Relaxed structures from a DFT study of these cases:
- Ge in place of one Si atom in the top plane of the Si-terminated Mo3Si(110) surface
- Ge in place of one Si atom 3.2 Å below the Si-terminated Mo3Si(110) surface

They can include metastable forms, forms that only their symmetry keeps from distorting, and reference structures, such as a clean host or a free molecule. Many lattices were held, and may come from another functional. Learned potentials proposed many of the starting structures, and made any amorphous part.

A slab (1 Ge, 36 Mo and 15 Si atoms), relaxed in rev-vdW-DF2 with the first 16 atoms held:
52
Lattice="8.4742 0 0 -2.8247 7.9895 0 0 0 23.9" pbc="T T F"
Si 0 0 5.5
Si 4.237 0 5.5
Si -1.412 3.995 5.5
Si 2.825 3.995 5.5
Mo 6.356 1.498 6.365
Mo 0.706 2.497 6.365
Mo 0.706 5.493 6.365
Mo 3.531 6.491 6.365
Mo 2.119 0 7.23
Mo 3.531 1.997 7.23
Mo 4.943 3.995 7.23
Mo -2.119 5.992 7.23
Mo 7.768 0.499 8.095
Mo -0.706 3.495 8.095
Mo 2.119 4.494 8.095
Mo 2.119 7.49 8.095
Si 1.41 1.999 8.932
Si 5.651 1.996 8.932
Si 0.002 5.991 8.931
Si 4.235 5.994 8.932
Mo 3.512 0.514 9.831
Mo 3.552 3.48 9.834
Mo 6.336 4.507 9.831
Mo -2.099 7.477 9.829
Mo 6.355 0.001 10.67
Mo 7.767 1.998 10.67
Mo 0.706 3.995 10.665
Mo 2.118 5.992 10.665
Mo 2.112 1.501 11.55
Mo 4.938 5.497 11.55
Mo 4.951 2.491 11.555
Mo -0.704 6.489 11.55
Si 4.234 0.002 12.415
Si 8.471 0.002 12.414
Si 2.827 3.993 12.412
Si 7.058 3.996 12.415
Mo 6.434 1.442 13.291
Mo 0.624 2.557 13.269
Mo 0.787 5.435 13.266
Mo 3.446 6.548 13.269
Mo 2.117 0.003 14.109
Mo 3.525 2.001 14.105
Mo 4.937 3.999 14.105
Mo 6.352 5.992 14.109
Mo 7.854 0.439 15.072
Mo -0.759 3.552 15.073
Mo 2.18 4.451 15.078
Mo 2.048 7.522 15.073
Si 1.356 2.043 15.643
Si 0.057 5.952 15.641
Si 4.175 6.03 15.643
Ge 5.693 1.967 15.767

A slab (1 Ge, 36 Mo and 15 Si atoms), relaxed in rev-vdW-DF2 with the first 16 atoms held:
52
Lattice="8.4742 0 0 -2.8247 7.9895 0 0 0 23.9" pbc="T T F"
Si 0 0 5.5
Si 4.237 0 5.5
Si -1.412 3.995 5.5
Si 2.825 3.995 5.5
Mo 6.356 1.498 6.365
Mo 0.706 2.497 6.365
Mo 0.706 5.493 6.365
Mo 3.531 6.491 6.365
Mo 2.119 0 7.23
Mo 3.531 1.997 7.23
Mo 4.943 3.995 7.23
Mo -2.119 5.992 7.23
Mo 7.768 0.499 8.095
Mo -0.706 3.495 8.095
Mo 2.119 4.494 8.095
Mo 2.119 7.49 8.095
Si 1.41 1.998 8.933
Si 5.649 1.998 8.931
Si 0.003 5.99 8.932
Si 4.236 5.994 8.933
Mo 3.514 0.516 9.833
Mo 3.549 3.482 9.834
Mo 6.334 4.505 9.833
Mo -2.09 7.47 9.82
Mo 6.343 0.004 10.659
Mo 7.76 2.008 10.66
Mo 0.707 3.996 10.668
Mo 2.118 5.991 10.668
Mo 2.126 1.512 11.554
Mo 4.945 2.495 11.559
Mo 4.933 5.481 11.554
Mo -0.69 6.48 11.55
Si 4.235 0.002 12.422
Si 2.827 3.993 12.422
Si 7.059 3.996 12.422
Ge -2.822 7.987 12.423
Mo 6.422 1.451 13.287
Mo 0.627 2.567 13.283
Mo 0.791 5.432 13.28
Mo 3.437 6.542 13.283
Mo 3.531 1.997 14.128
Mo 4.943 3.995 14.128
Mo -2.106 5.978 14.139
Mo -0.689 7.983 14.139
Mo 7.822 0.462 15.11
Mo -0.769 3.542 15.096
Mo 2.187 4.446 15.092
Mo 2.055 7.535 15.096
Si 1.35 2.036 15.657
Si 5.71 1.955 15.664
Si 0.068 5.945 15.661
Si 4.18 6.039 15.657
